Relaxed point defects in TaMo4 (I4/m)

Each is one defect in a periodic cell, named by the atoms that it adds and removes. Nearby atoms may have rearranged, and its site needn't be the most stable one. Unless it was free, the lattice is the bulk crystal's, which may come from another functional.

Cu in place of one Ta atom (CuMo48Ta11), relaxed in r2SCAN:
60
Lattice="-7.1066 7.1066 0 7.1066 0 9.5299 14.2133 14.2133 19.0598" pbc="T T T"
Cu 0 0 0
Mo -0.725 2.158 1.577
Mo 1.393 2.83 3.172
Mo -1.4 4.277 3.181
Ta 3.553 3.553 4.765
Mo 0.714 4.953 4.772
Mo -2.153 6.393 4.772
Mo 4.276 1.393 6.358
Mo 2.83 5.714 6.358
Ta 0 7.107 6.403
Ta 3.553 3.553 7.946
Mo 4.95 6.392 7.942
Mo 2.158 7.832 7.953
Mo -0.725 9.265 7.953
Mo 5.697 4.277 9.53
Mo 2.793 5.729 9.53
Ta 7.107 7.107 9.53
Mo 4.277 8.516 9.53
Mo 1.377 9.899 9.53
Mo 7.822 4.95 11.118
Mo 4.95 6.392 11.118
Mo 2.158 7.832 11.107
Mo 6.392 9.264 11.118
Ta 3.553 10.66 11.114
Ta 7.107 7.107 12.727
Mo 4.277 8.506 12.711
Mo 8.506 9.936 12.711
Mo 5.714 11.383 12.702
Mo 2.829 12.814 12.711
Mo 9.26 7.82 14.302
Mo 6.393 9.26 14.302
Ta 10.66 10.66 14.295
Mo 7.82 12.06 14.287
Mo 4.953 13.499 14.287
Mo 11.384 8.506 15.879
Mo 8.499 9.937 15.888
Mo 5.707 11.384 15.879
Mo 9.936 12.814 15.879
Ta 7.107 14.213 15.863
Ta 10.66 10.66 17.476
Mo 7.822 12.056 17.472
Mo 12.055 13.488 17.483
Mo 9.264 14.928 17.472
Mo 6.392 16.37 17.472
Mo 12.836 11.42 19.06
Mo 9.937 12.804 19.06
Mo 11.42 15.591 19.06
Mo 8.516 17.043 19.06
Mo 14.938 12.055 20.637
Mo 12.055 13.488 20.637
Mo 9.264 14.928 20.648
Ta 10.66 17.767 20.644
Ta 14.213 14.213 22.187
Mo 11.383 15.606 22.232
Mo 9.937 19.927 22.232
Mo 16.367 14.927 23.817
Mo 13.499 16.367 23.817
Mo 15.613 17.043 25.409
Mo 12.82 18.489 25.418
Mo 14.938 19.162 27.012

Cu in place of one Mo atom (CuMo47Ta12), relaxed in r2SCAN:
60
Lattice="-7.1066 7.1066 0 7.1066 0 9.5299 14.2133 14.2133 19.0598" pbc="T T T"
Mo -0.737 2.152 1.601
Mo 1.394 2.834 3.131
Mo -1.394 4.269 3.173
Mo 0.716 4.953 4.77
Mo -2.155 6.391 4.769
Mo 4.266 1.399 6.35
Mo 2.838 5.704 6.349
Ta 0.003 7.112 6.358
Ta 3.554 3.555 7.941
Mo 4.955 6.387 7.942
Mo 2.168 7.814 7.931
Mo -0.737 9.258 7.929
Mo 5.756 4.242 9.53
Mo 2.85 5.702 9.53
Ta 0.02 7.147 9.53
Ta 7.101 7.108 9.53
Mo 4.255 8.503 9.53
Cu 1.39 9.932 9.53
Mo 7.823 4.956 11.13
Mo 4.955 6.387 11.118
Mo 2.168 7.814 11.129
Mo 6.389 9.265 11.115
Ta 3.548 10.657 11.111
Ta 7.104 7.115 12.711
Mo 4.267 8.506 12.702
Mo 8.506 9.944 12.726
Mo 5.716 11.379 12.71
Mo 2.835 12.812 12.7
Mo 9.261 7.823 14.293
Mo 6.389 9.265 14.289
Ta 3.55 10.659 14.285
Ta 10.657 10.659 14.305
Mo 7.823 12.06 14.29
Mo 4.951 13.497 14.291
Mo 11.374 8.506 15.888
Mo 8.5 9.94 15.929
Mo 5.713 11.376 15.887
Mo 9.942 12.812 15.889
Ta 7.104 14.222 15.879
Ta 10.654 10.657 17.479
Mo 7.823 12.063 17.46
Mo 12.058 13.494 17.476
Mo 9.263 14.933 17.473
Mo 6.389 16.371 17.474
Mo 12.809 11.385 19.06
Mo 9.924 12.806 19.06
Mo 11.371 15.603 19.06
Mo 8.504 17.052 19.06
Mo 14.93 12.061 20.643
Mo 12.058 13.494 20.644
Mo 9.263 14.933 20.647
Ta 10.66 17.768 20.648
Ta 14.216 14.218 22.232
Mo 11.372 15.612 22.24
Mo 9.945 19.917 22.241
Mo 16.368 14.93 23.827
Mo 13.496 16.371 23.831
Mo 15.612 17.051 25.394
Mo 12.823 18.486 25.409
Mo 14.93 19.167 27.007
